Relaxed point defects in KBaPrWO6 (F-43m)

Each is one defect in a periodic cell, named by the atoms that it adds and removes. Nearby atoms may have rearranged, and its site needn't be the most stable one. Unless it was free, the lattice is the bulk crystal's, which may come from another functional.

Ba in place of one O atom (Ba7K6O35Pr6W6, charge +2), loosely relaxed in r2SCAN:
60
Lattice="8.5595 4.2798 -4.2798 4.2798 -8.5595 -4.2798 -4.2798 -4.2798 -8.5595" pbc="T T T"
W 6.404 -6.458 -14.941
O 6.628 -8.352 -14.807
O 2.294 -10.632 -13.081
O 6.531 -6.225 -13.076
K 4.256 -8.505 -12.859
O 6.338 -2.195 -12.666
O 1.999 -6.666 -12.642
Ba 4.295 -4.151 -12.625
O -0.212 -10.63 -10.9
O 4.078 -6.242 -10.896
O 2.073 -4.482 -10.857
O 10.698 -4.498 -10.901
O 6.266 -0.132 -10.886
Pr 1.912 -10.555 -10.775
O 8.787 -6.39 -10.777
O 0.221 -6.512 -10.71
W 2.182 -6.431 -10.743
Pr 6.434 -6.398 -10.717
W 6.415 -2.086 -10.736
O 6.544 -3.997 -10.604
O 4.503 -2.223 -10.575
Pr 2.112 -2.089 -10.635
O 2.412 -8.339 -10.536
Ba -0.067 -4.459 -9.003
O 2.193 -6.307 -8.833
O 6.667 -1.865 -8.824
K 4.333 -4.372 -8.58
Ba 8.55 -4.239 -8.57
Ba 4.445 0.103 -8.563
K -0.045 -8.467 -8.535
Ba 4.257 -8.477 -8.421
O 6.299 -6.515 -8.383
O 6.578 1.896 -8.381
O 10.476 -2.215 -8.337
O 1.466 -2.302 -8.199
K 8.402 -0.197 -7.347
O 4.183 -2.174 -6.726
O 2.182 -0.148 -6.705
O 8.362 -6.372 -6.588
O -0.18 -6.215 -6.642
O 6.366 -4.513 -6.568
W 2.338 -2.041 -6.579
W 6.439 -6.416 -6.458
O 10.735 -0.225 -6.535
Pr 2.18 -6.429 -6.443
O 2.487 -4.094 -6.364
Pr 6.42 -2.202 -6.369
W 6.402 2.167 -6.363
O 8.349 2.165 -6.355
O 4.521 -6.54 -6.321
O 8.789 -2.368 -6.242
O 6.334 0.244 -6.126
Ba 0.072 -3.819 -5.717
O 1.856 -1.948 -4.726
O 6.399 2.365 -4.458
Ba 4.25 -4.343 -4.368
K 4.294 0.107 -4.288
Pr 2.124 -2.178 -2.246
O 2.236 0.179 -2.163
K 0.004 -0.019 -0.017

Ba in place of one O atom (Ba7K6O35Pr6W6, charge +4), loosely relaxed in r2SCAN:
60
Lattice="8.5595 4.2798 -4.2798 4.2798 -8.5595 -4.2798 -4.2798 -4.2798 -8.5595" pbc="T T T"
O 6.617 -8.334 -15.131
W 6.436 -6.461 -14.96
O 6.551 -4.528 -14.873
O 2.229 -10.604 -13.122
O 6.673 -6.548 -13.101
K 4.206 -8.476 -12.849
O 1.999 -6.524 -12.674
O 6.251 -2.219 -12.658
Ba 4.163 -4.145 -12.555
O -0.156 -10.643 -10.964
O 4.073 -6.232 -10.912
Pr 1.993 -10.595 -10.816
W 2.167 -6.428 -10.752
O 8.785 -6.377 -10.807
O 10.638 -4.489 -10.807
O 2.083 -4.439 -10.775
W 6.402 -2.156 -10.766
O 0.22 -6.463 -10.718
Pr 6.431 -6.429 -10.741
O 2.36 -8.325 -10.642
O 6.487 -4.023 -10.597
Pr 2.086 -2.067 -10.614
O 4.518 -2.15 -10.505
Ba -0.053 -4.431 -8.942
O 6.782 -1.838 -8.86
O 2.21 -6.352 -8.846
Ba 4.521 0.178 -8.685
K -0.015 -8.527 -8.57
K 4.326 -4.423 -8.617
Ba 8.596 -4.256 -8.593
Ba 4.278 -8.517 -8.462
O 6.355 -6.491 -8.404
O 10.43 -1.944 -8.374
O 6.619 1.924 -8.379
O 1.384 -2.239 -8.079
K 8.521 -0.079 -7.091
O 4.127 -1.857 -6.859
O -0.193 -6.318 -6.758
O 8.346 -6.28 -6.559
O 6.27 -4.484 -6.565
O -2.187 -4.424 -6.645
Pr 2.203 -6.492 -6.482
W 6.434 -6.408 -6.486
O 2.457 -3.992 -6.46
W 2.372 -2.056 -6.533
O 4.511 -6.543 -6.407
Pr 6.452 -2.211 -6.423
O 1.924 -0.253 -6.427
W 6.395 2.161 -6.36
O 8.334 2.268 -6.338
O 8.828 -2.331 -6.208
O 6.311 0.243 -6.191
Ba 0.022 -4.162 -5.503
O 1.825 -2.199 -4.713
O 6.385 2.254 -4.442
Ba 4.268 -4.39 -4.313
K 4.347 0.116 -4.254
Pr 2.147 -2.157 -2.185
O 2.254 0.203 -2.171
K 0.029 -0.021 -0.042

Ba in place of one O atom (Ba7K6O35Pr6W6, charge +3, atomic moments summing to 0.9 μB), loosely relaxed in r2SCAN:
60
Lattice="8.5595 4.2798 -4.2798 4.2798 -8.5595 -4.2798 -4.2798 -4.2798 -8.5595" pbc="T T T"
W 6.398 -6.459 -14.942
O 6.631 -8.346 -14.835
O 2.22 -10.599 -13.099
O 6.537 -6.255 -13.078
K 4.232 -8.489 -12.855
O 1.997 -6.594 -12.665
O 6.322 -2.236 -12.667
Ba 4.248 -4.172 -12.61
O -0.198 -10.634 -10.883
O 4.077 -6.249 -10.899
O 10.713 -4.489 -10.855
Pr 1.936 -10.582 -10.775
O 8.8 -6.344 -10.805
O 2.087 -4.469 -10.814
O 0.22 -6.505 -10.734
W 2.176 -6.434 -10.749
Pr 6.439 -6.415 -10.719
W 6.414 -2.113 -10.745
O 2.397 -8.34 -10.596
O 6.543 -3.992 -10.56
O 4.519 -2.191 -10.566
Pr 2.101 -2.093 -10.61
Ba -0.088 -4.473 -8.984
O 6.739 -1.795 -8.856
O 2.185 -6.341 -8.844
K 4.333 -4.413 -8.589
Ba 8.561 -4.244 -8.576
Ba 4.453 0.146 -8.58
K -0.039 -8.481 -8.544
Ba 4.259 -8.491 -8.434
O 6.334 -6.517 -8.388
O 6.61 1.907 -8.368
O 10.48 -2.174 -8.342
O 1.29 -2.317 -8.052
K 8.407 -0.151 -7.271
O 4.165 -2.087 -6.946
O -0.172 -6.245 -6.699
O -2.225 -4.417 -6.666
O 2.255 -0.161 -6.687
O 8.359 -6.362 -6.551
O 6.356 -4.504 -6.587
W 2.351 -2.058 -6.566
Pr 2.196 -6.445 -6.454
W 6.434 -6.417 -6.466
O 10.752 -0.233 -6.511
O 4.519 -6.537 -6.379
Pr 6.39 -2.206 -6.403
O 2.532 -4.074 -6.335
O 8.789 -2.356 -6.252
W 6.401 2.172 -6.343
O 8.345 2.189 -6.325
O 6.31 0.254 -6.124
Ba 0.074 -3.936 -5.663
O 1.821 -1.993 -4.737
O 6.378 2.339 -4.429
Ba 4.273 -4.382 -4.324
K 4.311 0.114 -4.266
Pr 2.126 -2.177 -2.226
O 2.228 0.185 -2.156
K 0.007 -0.018 -0.02

Ba in place of one K atom (Ba7K5O36Pr6W6, charge +1), loosely relaxed in r2SCAN:
60
Lattice="8.5595 4.2798 -4.2798 4.2798 -8.5595 -4.2798 -4.2798 -4.2798 -8.5595" pbc="T T T"
O 8.364 -6.466 -15.067
O 6.468 -8.384 -15.044
W 6.42 -6.432 -14.987
O 6.419 -4.53 -15.009
O 6.493 -6.483 -13.08
O 2.105 -10.756 -13.035
K 4.277 -8.557 -12.823
Ba 4.245 -4.257 -12.806
O 6.336 -2.092 -12.655
O 2.139 -6.41 -12.649
O 2.139 -8.347 -10.751
O 8.314 -2.097 -10.776
Pr 2.165 -10.679 -10.675
O 0.228 -6.411 -10.679
W 2.153 -6.427 -10.717
O 4.084 -6.408 -10.748
Pr 6.425 -6.422 -10.708
O 2.152 -4.501 -10.713
O 6.377 -4.046 -10.749
Pr 2.098 -2.177 -10.671
O 4.461 -2.087 -10.721
W 6.406 -2.142 -10.706
O 6.366 -0.191 -10.747
O 8.795 -6.361 -10.605
O 10.731 -4.461 -10.632
O 2.197 -6.459 -8.796
O 6.413 -2.115 -8.799
K 0.012 -8.551 -8.571
Ba -0.027 -4.275 -8.567
K 4.264 -4.278 -8.563
Ba 8.634 -4.278 -8.566
Ba 4.243 -0.05 -8.595
Ba 4.299 -8.545 -8.548
O 10.712 -2.195 -8.382
O 6.346 -6.443 -8.334
O 2.154 -2.096 -8.349
O 6.418 2.183 -8.315
Pr 2.117 -6.387 -6.459
O 8.792 -2.218 -6.452
O 4.46 -6.478 -6.353
W 6.401 -6.419 -6.425
O 8.307 -6.434 -6.418
O 6.353 -4.51 -6.384
O 2.172 -4.05 -6.438
O 0.228 -2.15 -6.434
W 2.15 -2.128 -6.421
O 4.083 -2.108 -6.444
Pr 6.421 -2.137 -6.424
O 2.146 -0.195 -6.407
O 6.472 0.237 -6.382
W 6.422 2.143 -6.414
O 8.366 2.212 -6.388
O 2.15 -2.137 -4.503
O 6.495 2.179 -4.46
Ba 4.271 -8.557 -4.292
K 0.012 -4.271 -4.29
Ba 4.304 -4.295 -4.297
K 4.277 -0.024 -4.286
Pr 2.169 -2.169 -2.168
O 2.093 0.189 -2.108

Ba in place of one Pr atom (Ba7K6O36Pr5W6, charge -1), loosely relaxed in r2SCAN:
60
Lattice="8.5595 4.2798 -4.2798 4.2798 -8.5595 -4.2798 -4.2798 -4.2798 -8.5595" pbc="T T T"
W 6.404 -6.416 -14.986
O 6.39 -8.347 -14.883
O 2.467 -10.638 -13.169
O 6.631 -6.371 -13.068
K 4.293 -8.536 -12.828
Ba 4.233 -4.332 -12.828
K 8.537 -4.272 -12.847
O 6.163 -2.452 -12.659
O 1.936 -6.432 -12.624
O 10.22 -6.615 -12.449
O -0.324 -10.663 -11.055
O 4.049 -6.467 -10.87
O 8.343 -2.282 -10.911
O 10.778 -4.479 -10.764
O 1.927 -8.252 -10.691
W 2.122 -6.402 -10.694
Pr 6.451 -6.442 -10.689
O 2.196 -4.457 -10.745
W 6.411 -2.187 -10.744
Pr 2.118 -2.132 -10.711
Ba 2.201 -10.754 -10.613
O 6.391 -4.115 -10.555
O 0.189 -6.225 -10.463
O 4.497 -2.079 -10.489
O 8.788 -6.282 -10.257
O 2.325 -6.378 -8.76
O 6.6 -1.989 -8.818
K -4.273 -4.284 -8.56
Ba 0.04 -4.305 -8.592
K 4.281 -4.308 -8.584
Ba 8.502 -4.238 -8.555
Ba 4.222 -0.096 -8.559
K 8.585 -0.009 -8.511
Ba 4.246 -8.445 -8.443
O 6.139 -6.533 -8.374
O 10.346 -2.25 -8.347
O 1.875 -2.194 -8.319
O 8.336 -6.444 -6.757
O -2.013 -4.638 -6.806
O 4.099 -2.241 -6.696
O 6.464 -4.48 -6.576
O 2.426 -0.204 -6.533
O 10.661 -0.208 -6.522
Pr 2.112 -6.408 -6.38
W 6.431 -6.407 -6.439
O 1.963 -4.051 -6.41
W 2.178 -2.134 -6.391
Pr 6.416 -2.125 -6.439
W 6.395 2.145 -6.366
O 4.493 -6.304 -6.189
O 8.743 -2.094 -6.181
O 6.437 0.211 -6.24
O 0.393 -1.791 -5.989
O 2.557 -2.216 -4.498
O 6.737 2.174 -4.457
Ba 4.34 -4.278 -4.255
K 4.295 -0.007 -4.264
O -0.245 -2.115 -2.451
Pr 2.111 -2.151 -2.153
O 2.033 0.214 -2.118

Pr in place of one O atom (Ba6K6O35Pr7W6, charge +1), loosely relaxed in r2SCAN:
60
Lattice="8.5595 4.2798 -4.2798 4.2798 -8.5595 -4.2798 -4.2798 -4.2798 -8.5595" pbc="T T T"
O 6.538 -8.347 -14.888
W 6.428 -6.458 -14.935
O 6.527 -4.486 -14.942
O 8.384 -6.443 -14.85
O 1.981 -10.473 -13.142
O 6.29 -6.32 -13.034
K 4.284 -8.5 -12.945
O 2.256 -6.536 -12.637
Ba 4.346 -4.299 -12.58
O 8.806 -6.526 -11.124
Pr 2.027 -10.519 -10.851
O 0.212 -6.456 -10.881
O 2.119 -4.439 -10.865
Pr 2.164 -2.073 -10.846
O 4.504 -2.121 -10.789
W 6.458 -2.097 -10.76
W 2.182 -6.398 -10.738
Pr 6.485 -6.401 -10.71
O 4.108 -6.276 -10.641
O 6.464 -4.039 -10.611
O 8.448 -2.097 -10.586
O 2.34 -8.299 -10.508
Ba 0.06 -4.303 -8.943
O 1.998 -6.232 -8.838
O 6.455 -1.806 -8.809
Ba 4.456 0.07 -8.768
K -0.045 -8.494 -8.613
K 4.247 -4.312 -8.594
K -4.187 -4.246 -8.6
Ba 4.298 -8.567 -8.55
Ba 8.487 -4.128 -8.545
O 6.607 -6.493 -8.402
O -1.96 -6.38 -8.361
O 2.091 -2.115 -8.396
O 6.836 1.765 -8.409
O 10.746 -2.108 -8.333
K 8.49 -0.054 -7.226
O 2.132 -8.836 -6.833
O 6.403 -4.459 -6.68
O 4.525 -6.504 -6.622
O -2.07 -4.323 -6.637
O 2.151 -4.151 -6.551
W 2.147 -2.061 -6.571
Pr 2.208 -6.517 -6.503
W 6.45 -6.384 -6.499
O 8.758 -2.337 -6.435
Pr 6.321 -2.174 -6.393
O 1.792 -0.258 -6.384
W 6.389 2.151 -6.447
O 8.369 -6.373 -6.313
O 3.993 -2.287 -6.123
O 6.334 0.225 -6.108
O 8.313 2.169 -6.1
Pr 0.038 -4.044 -5.586
O 1.646 -2.357 -4.574
O 6.078 2.478 -4.598
Ba 4.11 -4.313 -4.324
K 4.321 0.036 -4.27
Pr 2.135 -2.12 -2.197
O 2.222 0.212 -2.124

Pr in place of one O atom (Ba6K6O35Pr7W6, charge +3), loosely relaxed in r2SCAN:
60
Lattice="8.5595 4.2798 -4.2798 4.2798 -8.5595 -4.2798 -4.2798 -4.2798 -8.5595" pbc="T T T"
O 6.589 -8.299 -15.225
O 8.378 -6.386 -15.032
W 6.399 -6.442 -14.949
O 6.482 -4.515 -14.775
O 2.151 -10.545 -13.127
O 6.433 -6.585 -13.071
K 4.229 -8.496 -12.896
O 2.236 -6.435 -12.659
Ba 4.296 -4.327 -12.57
O 6.469 -2.169 -12.627
O 8.784 -6.449 -11.115
Pr 2.049 -10.538 -10.821
O 0.248 -6.42 -10.829
O 2.157 -4.407 -10.826
Pr 2.146 -2.054 -10.79
W 6.448 -2.139 -10.753
Pr 6.468 -6.466 -10.689
W 2.182 -6.4 -10.744
O 4.124 -6.229 -10.731
O 8.418 -2.059 -10.724
O 4.566 -2.035 -10.668
O 2.353 -8.282 -10.623
O 6.479 -4.009 -10.595
O 2.104 -6.28 -8.85
Ba 0.07 -4.282 -8.904
O 6.594 -1.783 -8.815
Ba 4.481 0.136 -8.729
K -0.034 -8.508 -8.609
K 4.241 -4.358 -8.578
K -4.15 -4.247 -8.597
Ba 4.29 -8.622 -8.488
Ba 8.526 -4.144 -8.522
O 6.815 1.784 -8.46
O 6.515 -6.505 -8.396
O 1.984 -2.029 -8.381
O 10.513 -1.831 -8.375
K 8.474 -0.044 -7.134
O 2.073 -8.819 -6.801
O 6.414 -4.48 -6.657
O 2.053 -4.153 -6.651
O -1.96 -4.368 -6.645
W 2.118 -2.069 -6.556
Pr 2.224 -6.528 -6.519
O 4.534 -6.474 -6.47
W 6.457 -6.387 -6.48
O 8.386 -6.368 -6.416
Pr 6.281 -2.178 -6.396
W 6.366 2.161 -6.421
O 8.773 -2.336 -6.337
O 1.765 -0.286 -6.29
O 3.971 -2.358 -6.205
O 6.256 0.241 -6.198
O 8.293 2.241 -6.2
Pr 0.077 -4.139 -5.481
O 6.135 2.398 -4.582
O 1.733 -2.449 -4.544
Ba 4.107 -4.329 -4.32
K 4.327 0.035 -4.229
Pr 2.148 -2.124 -2.183
O 2.221 0.214 -2.143

Pr in place of one O atom (Ba6K6O35Pr7W6, charge +5), loosely relaxed in r2SCAN:
60
Lattice="8.5595 4.2798 -4.2798 4.2798 -8.5595 -4.2798 -4.2798 -4.2798 -8.5595" pbc="T T T"
O 6.427 -8.264 -15.355
O 8.394 -6.535 -15.2
W 6.431 -6.416 -14.972
O 2.271 -10.588 -13.109
O 6.566 -6.605 -13.124
K 4.24 -8.467 -12.913
O 2.138 -6.425 -12.654
O 6.317 -2.248 -12.692
Ba 4.201 -4.381 -12.514
O 8.802 -6.423 -11.037
Pr 2.024 -10.628 -10.783
O 4.104 -6.37 -10.785
O 0.227 -6.324 -10.779
O 2.208 -4.409 -10.784
W 6.398 -2.219 -10.838
O 8.364 -2.168 -10.85
O 2.167 -8.315 -10.686
Pr 6.48 -6.523 -10.699
W 2.169 -6.413 -10.721
Pr 2.149 -2.017 -10.701
O -1.817 -8.804 -10.637
O 6.369 -4.062 -10.634
O 4.565 -1.978 -10.575
Ba 0.043 -4.275 -8.914
O 2.17 -6.31 -8.837
O 6.684 -1.829 -8.849
Ba 4.515 0.129 -8.653
K -0.012 -8.51 -8.589
K 4.326 -4.397 -8.608
K -4.163 -4.256 -8.601
Ba 8.553 -4.198 -8.575
Ba 4.262 -8.532 -8.461
O 6.818 1.725 -8.507
O 6.431 -6.452 -8.396
O 10.28 -1.763 -8.433
O 1.899 -2.022 -8.274
K 8.698 0.194 -6.948
O 2.022 -8.765 -6.755
O -1.909 -4.428 -6.709
O 1.657 -4.023 -6.702
O 6.45 -4.45 -6.588
Pr 2.224 -6.495 -6.48
W 6.472 -6.361 -6.476
O 8.392 -6.371 -6.487
W 2.236 -2.173 -6.455
O 4.531 -6.366 -6.371
Pr 6.453 -2.138 -6.417
W 6.398 2.2 -6.379
O 4.008 -2.32 -6.283
O 1.893 -0.368 -6.251
O 6.351 0.265 -6.255
O 8.292 2.453 -6.293
O 8.797 -2.131 -6.191
Pr -0.143 -4.484 -5.252
O 1.491 -2.451 -4.699
O 6.23 2.329 -4.548
Ba 4.352 -4.364 -4.23
K 4.413 0.106 -4.22
Pr 2.204 -2.06 -2.203
O 2.183 0.235 -2.195

Pr in place of one O atom (Ba6K6O35Pr7W6, charge +2, atomic moments summing to 0.9 μB), loosely relaxed in r2SCAN:
60
Lattice="8.5595 4.2798 -4.2798 4.2798 -8.5595 -4.2798 -4.2798 -4.2798 -8.5595" pbc="T T T"
O 6.583 -8.331 -14.929
W 6.418 -6.452 -14.945
O 8.382 -6.421 -14.888
O 6.525 -4.501 -14.927
O 2.008 -10.474 -13.131
O 6.304 -6.356 -13.048
K 4.272 -8.493 -12.94
O 2.253 -6.533 -12.65
Ba 4.344 -4.301 -12.558
O 6.575 -2.133 -12.643
O 8.802 -6.503 -11.124
O 0.224 -6.461 -10.877
O 2.12 -4.442 -10.87
Pr 2.025 -10.535 -10.829
Pr 2.158 -2.076 -10.838
O 4.5 -2.114 -10.756
W 6.454 -2.111 -10.764
W 2.179 -6.401 -10.746
Pr 6.478 -6.401 -10.706
O 4.1 -6.278 -10.657
O 6.464 -4.048 -10.598
O 8.47 -2.09 -10.62
O 2.327 -8.298 -10.544
Ba 0.062 -4.313 -8.919
O 2.02 -6.249 -8.848
O 6.5 -1.788 -8.81
Ba 4.458 0.079 -8.761
K -0.048 -8.5 -8.616
K 4.24 -4.307 -8.603
K -4.185 -4.24 -8.583
Ba 8.483 -4.124 -8.567
Ba 4.296 -8.565 -8.542
O 6.6 -6.503 -8.396
O 2.08 -2.098 -8.392
O 6.851 1.762 -8.419
O 10.691 -2.063 -8.343
K 8.482 -0.041 -7.168
O 2.112 -8.833 -6.831
O 6.4 -4.469 -6.678
O -2 -4.314 -6.663
O 4.539 -6.5 -6.595
O 2.097 -4.149 -6.569
W 2.144 -2.056 -6.566
Pr 2.221 -6.514 -6.525
W 6.456 -6.379 -6.492
O 8.776 -2.342 -6.421
Pr 6.312 -2.172 -6.397
O 1.775 -0.266 -6.38
W 6.381 2.156 -6.44
O 8.367 -6.375 -6.315
O 3.993 -2.303 -6.158
O 6.309 0.232 -6.117
O 8.305 2.198 -6.111
Pr 0.042 -4.108 -5.526
O 1.662 -2.365 -4.572
O 6.085 2.47 -4.598
Ba 4.113 -4.302 -4.325
K 4.311 0.03 -4.255
Pr 2.141 -2.112 -2.195
O 2.218 0.221 -2.121

Pr in place of one O atom (Ba6K6O35Pr7W6, charge +4, atomic moments summing to 0.6 μB), loosely relaxed in r2SCAN:
60
Lattice="8.5595 4.2798 -4.2798 4.2798 -8.5595 -4.2798 -4.2798 -4.2798 -8.5595" pbc="T T T"
O 6.535 -8.291 -15.27
O 8.386 -6.441 -15.105
W 6.421 -6.433 -14.961
O 6.595 -4.511 -14.822
O 2.144 -10.515 -13.128
O 6.483 -6.586 -13.092
K 4.238 -8.491 -12.89
O 2.194 -6.427 -12.665
Ba 4.248 -4.351 -12.552
O 6.381 -2.217 -12.647
O 8.796 -6.435 -11.079
Pr 2.05 -10.562 -10.812
O 0.235 -6.376 -10.816
O 4.118 -6.287 -10.755
O 2.179 -4.405 -10.814
W 6.417 -2.183 -10.786
Pr 6.473 -6.496 -10.695
W 2.174 -6.401 -10.739
Pr 2.143 -2.039 -10.725
O 2.279 -8.289 -10.648
O 6.447 -4.031 -10.582
O 4.561 -2.038 -10.588
Ba 0.072 -4.287 -8.904
O 2.125 -6.284 -8.85
O 6.697 -1.741 -8.849
Ba 4.5 0.148 -8.708
K -0.022 -8.511 -8.595
K 4.27 -4.391 -8.59
K -4.166 -4.241 -8.599
Ba 4.269 -8.586 -8.489
Ba 8.546 -4.171 -8.526
O 6.814 1.756 -8.483
O 6.502 -6.488 -8.398
O 10.447 -1.81 -8.395
O 1.967 -2.038 -8.316
K 8.581 0.053 -7.071
O 2.065 -8.803 -6.783
O 6.418 -4.459 -6.659
O -1.991 -4.392 -6.699
O 1.892 -4.109 -6.662
Pr 2.215 -6.521 -6.497
O -0.165 -6.362 -6.549
O 4.522 -6.424 -6.469
W 6.457 -6.376 -6.483
W 2.168 -2.135 -6.479
O 8.381 -6.355 -6.415
Pr 6.378 -2.162 -6.418
W 6.38 2.173 -6.393
O 8.781 -2.265 -6.296
O 1.85 -0.331 -6.264
O 3.977 -2.326 -6.243
O 6.3 0.246 -6.225
O 8.299 2.318 -6.229
Pr -0.082 -4.281 -5.421
O 1.629 -2.466 -4.607
O 6.171 2.357 -4.558
Ba 4.209 -4.367 -4.276
K 4.373 0.074 -4.227
Pr 2.165 -2.101 -2.181
O 2.204 0.23 -2.147

Pr in place of one K atom (Ba6K5O36Pr7W6, charge +2), loosely relaxed in r2SCAN:
60
Lattice="8.5595 4.2798 -4.2798 4.2798 -8.5595 -4.2798 -4.2798 -4.2798 -8.5595" pbc="T T T"
O 6.787 -8.432 -15.147
W 6.447 -6.454 -15.002
O 6.41 -4.589 -15.022
O 6.716 -6.579 -13.139
O 2.29 -10.861 -13.029
K 4.234 -8.58 -12.774
Ba 4.24 -4.213 -12.737
O 6.042 -1.998 -12.656
O 2.009 -6.446 -12.645
O 10.485 -6.375 -12.536
O -0.167 -10.703 -11.148
O 4.095 -6.322 -10.913
O 2.17 -8.355 -10.754
O 6.513 -4.033 -10.828
Pr 2.149 -10.689 -10.671
W 2.154 -6.433 -10.72
Pr 6.434 -6.422 -10.696
O 2.08 -4.5 -10.719
Pr 2.068 -2.171 -10.686
W 6.349 -2.116 -10.727
O 6.113 -0.187 -10.728
O 0.238 -6.434 -10.513
O 10.788 -4.424 -10.52
O 4.451 -2.303 -10.493
O 8.861 -6.361 -10.331
O 2.391 -6.506 -8.814
O 6.582 -2.108 -8.813
Ba 4.305 -8.56 -8.57
K 0.025 -8.527 -8.571
K 4.247 -4.265 -8.574
Ba -0.033 -4.238 -8.611
Ba 8.549 -4.221 -8.608
Pr 12.589 -4.12 -8.565
Ba 4.251 -0.119 -8.603
O 10.603 -2.342 -8.43
O 6.115 -6.413 -8.303
O 2.007 -2.053 -8.344
O -0.297 -6.229 -6.685
O 8.261 -6.329 -6.577
O 4.094 -2.005 -6.59
Pr 2.083 -6.348 -6.512
O 2.259 -4.037 -6.47
W 6.376 -6.43 -6.409
O 8.866 -2.409 -6.378
W 2.151 -2.121 -6.415
Pr 6.42 -2.138 -6.412
W 6.458 2.159 -6.392
O 6.201 -4.53 -6.326
O 0.232 -2.204 -6.282
O 2.086 -0.188 -6.337
O 6.569 0.272 -6.238
O 4.419 -6.632 -6.031
O 2.319 -2.199 -4.504
O 6.892 2.323 -4.423
K 0.033 -4.261 -4.3
Ba 4.29 -4.258 -4.31
K 4.245 -0.069 -4.282
O -0.181 -2 -2.377
O 2.131 0.185 -2.175
Pr 2.148 -2.154 -2.148

Pr in place of one Ba atom (Ba5K6O36Pr7W6, charge +1), loosely relaxed in r2SCAN:
60
Lattice="8.5595 4.2798 -4.2798 4.2798 -8.5595 -4.2798 -4.2798 -4.2798 -8.5595" pbc="T T T"
K 8.561 -8.547 -17.08
O 8.356 -6.489 -15.107
O 6.334 -8.371 -14.99
W 6.434 -6.44 -14.98
O 6.474 -4.514 -15.028
O 2.348 -10.808 -13.134
O 6.562 -6.432 -13.062
K 4.288 -8.514 -12.853
Ba 4.313 -4.342 -12.822
K 8.574 -4.303 -12.836
O 10.48 -6.412 -12.651
O 1.939 -6.358 -12.62
O 6.196 -2.195 -12.607
O 4.08 -6.45 -11.004
O 1.951 -8.356 -10.898
O 8.325 -2.251 -10.867
Pr 2.231 -10.665 -10.682
W 2.184 -6.465 -10.702
Pr 6.426 -6.448 -10.667
O 6.299 -4.075 -10.66
Pr 2.11 -2.173 -10.68
W 6.397 -2.147 -10.698
O 6.54 -0.208 -10.744
O 2.23 -4.531 -10.563
O 8.852 -6.152 -10.488
O 4.473 -2.014 -10.48
O 0.272 -6.299 -10.373
O 2.583 -6.76 -8.799
O 6.584 -2.133 -8.771
Ba -0.039 -4.304 -8.57
K 4.304 -4.32 -8.59
Ba 8.582 -4.166 -8.551
Ba 4.31 0.042 -8.638
K 8.556 0.002 -8.533
O 5.967 -6.685 -8.377
O 10.558 -2.186 -8.365
O 1.728 -2.125 -8.301
Pr 4.276 -8.596 -8.225
O 8.26 -6.581 -6.753
O 6.523 -4.542 -6.602
O 4.006 -2.341 -6.62
O 2.476 -0.197 -6.555
O 2.411 -8.711 -6.549
W 6.376 -6.434 -6.456
O 6.376 0.257 -6.465
Pr 2.113 -6.356 -6.446
O 1.78 -3.982 -6.447
W 2.131 -2.076 -6.397
Pr 6.388 -2.141 -6.43
W 6.44 2.159 -6.429
O 8.766 -2.083 -6.277
O 4.464 -6.212 -6.197
O 0.247 -1.59 -5.894
O 2.419 -2.162 -4.486
O 6.708 2.127 -4.541
K 4.285 -0.034 -4.307
Ba 4.249 -4.291 -4.243
O -0.172 -2.088 -2.501
O 1.808 0.155 -2.212
Pr 2.181 -2.177 -2.115

Pr in place of one W atom (Ba6K6O36Pr7W5, charge -3), loosely relaxed in r2SCAN:
60
Lattice="8.5595 4.2798 -4.2798 4.2798 -8.5595 -4.2798 -4.2798 -4.2798 -8.5595" pbc="T T T"
O 6.425 -8.345 -15.059
W 6.455 -6.418 -14.906
O 6.413 -4.517 -14.877
O 8.315 -6.481 -14.539
O 6.088 -6.456 -13.032
O 1.405 -10.825 -12.767
K 4.306 -8.543 -12.759
Ba 4.277 -4.283 -12.809
K 4.18 -0.114 -12.792
O 2.403 -6.237 -12.596
O 8.778 -6.496 -11.029
O 0.233 -6.399 -10.971
O 6.367 -4.035 -11.018
O 4.524 -2.136 -10.858
O 2.107 -8.337 -10.782
Pr 2.153 -10.714 -10.733
W 2.153 -6.401 -10.67
Pr 2.116 -2.133 -10.664
W 6.431 -2.14 -10.718
Pr 6.437 -6.404 -10.629
O 2.254 -4.482 -10.6
O 10.63 -4.509 -10.628
O 8.355 -2.207 -10.605
O 4.056 -6.502 -10.454
O 6.431 -0.221 -10.485
O 0.042 -2.344 -10.016
O 1.8 -6.445 -8.81
O 6.333 -2.292 -8.803
Ba 4.246 -8.685 -8.637
O 7.046 -5.871 -8.602
Ba 8.74 -4.105 -8.63
K 0.025 -8.552 -8.528
K 4.34 -4.265 -8.548
Ba 4.356 -0.042 -8.524
K 8.56 -0.022 -8.524
O -1.964 -6.121 -8.353
Ba 0.121 -4.323 -8.446
O 2.486 -1.963 -8.318
O 4.21 -6.606 -7.202
O 0.241 -2.186 -6.666
O 2.206 -4.061 -6.641
O 8.794 -2.175 -6.633
O 6.346 0.212 -6.491
Pr 2.244 -6.396 -6.403
Pr 6.399 -6.442 -6.428
W 2.189 -2.13 -6.409
Pr 6.468 -2.148 -6.392
W 6.398 2.124 -6.426
O 2.033 -0.207 -6.273
O 4.063 -1.978 -6.182
O 8.317 2.016 -6.189
O 5.989 -4.214 -6.077
O 1.963 -2.42 -4.548
O 6.195 2.107 -4.5
K 4.297 0.023 -4.282
Ba 4.297 -4.221 -4.198
O 2.399 -6.311 -4.009
O -1.897 -2.071 -4.039
O 2.024 -0.094 -2.788
Pr 2.157 -2.132 -2.125
